Relaxed surfaces of BaCsHf4Sb4N2 (P4/mmm)

Miller indices refer to the conventional cell with roughly a = 4.3 Å, c = 16.8 Å. A slab's termination, or an adsorbate's site, needn't be the most stable one. Unless it was free, the lattice is the bulk crystal's, which may come from another functional.

A (001) slab (2 Ba, 2 Cs, 8 Hf, 4 N and 8 Sb atoms), relaxed in r2SCAN:
24
Lattice="6.2045 0 0 0 6.2045 0 0 0 33.0457" pbc="T T F"
Cs 0 0 8.554
Sb 3.102 0 10.579
Sb 0 3.102 10.579
Hf 1.553 1.553 12.59
Hf 4.652 1.553 12.59
Hf 1.553 4.652 12.59
Hf 4.652 4.652 12.59
N 0 0 12.67
N 3.102 3.102 12.687
Sb 3.102 0 14.646
Sb 0 3.102 14.646
Ba 0 0 16.539
Ba 3.102 3.102 16.507
Sb 3.102 0 18.4
Sb 0 3.102 18.4
N 0 0 20.358
N 3.102 3.102 20.375
Hf 1.549 1.549 20.456
Hf 4.655 1.549 20.456
Hf 1.549 4.655 20.456
Hf 4.655 4.655 20.456
Sb 3.102 0 22.467
Sb 0 3.102 22.467
Cs 3.102 3.102 24.492

A (001) slab with Cs beyond the crystal's formula (1 Ba, 2 Cs, 4 Hf, 2 N and 4 Sb atoms), relaxed in r2SCAN:
13
Lattice="4.3872 0 0 0 4.3872 0 0 0 33.0457" pbc="T T F"
Cs 0 0 8.634
Sb 2.194 2.194 10.598
Hf 2.194 0 12.644
Hf 0 2.194 12.644
N 0 0 12.699
Sb 2.194 2.194 14.673
Ba 0 0 16.523
Sb 2.194 2.194 18.373
N 0 0 20.347
Hf 2.194 0 20.401
Hf 0 2.194 20.401
Sb 2.194 2.194 22.447
Cs 0 0 24.412
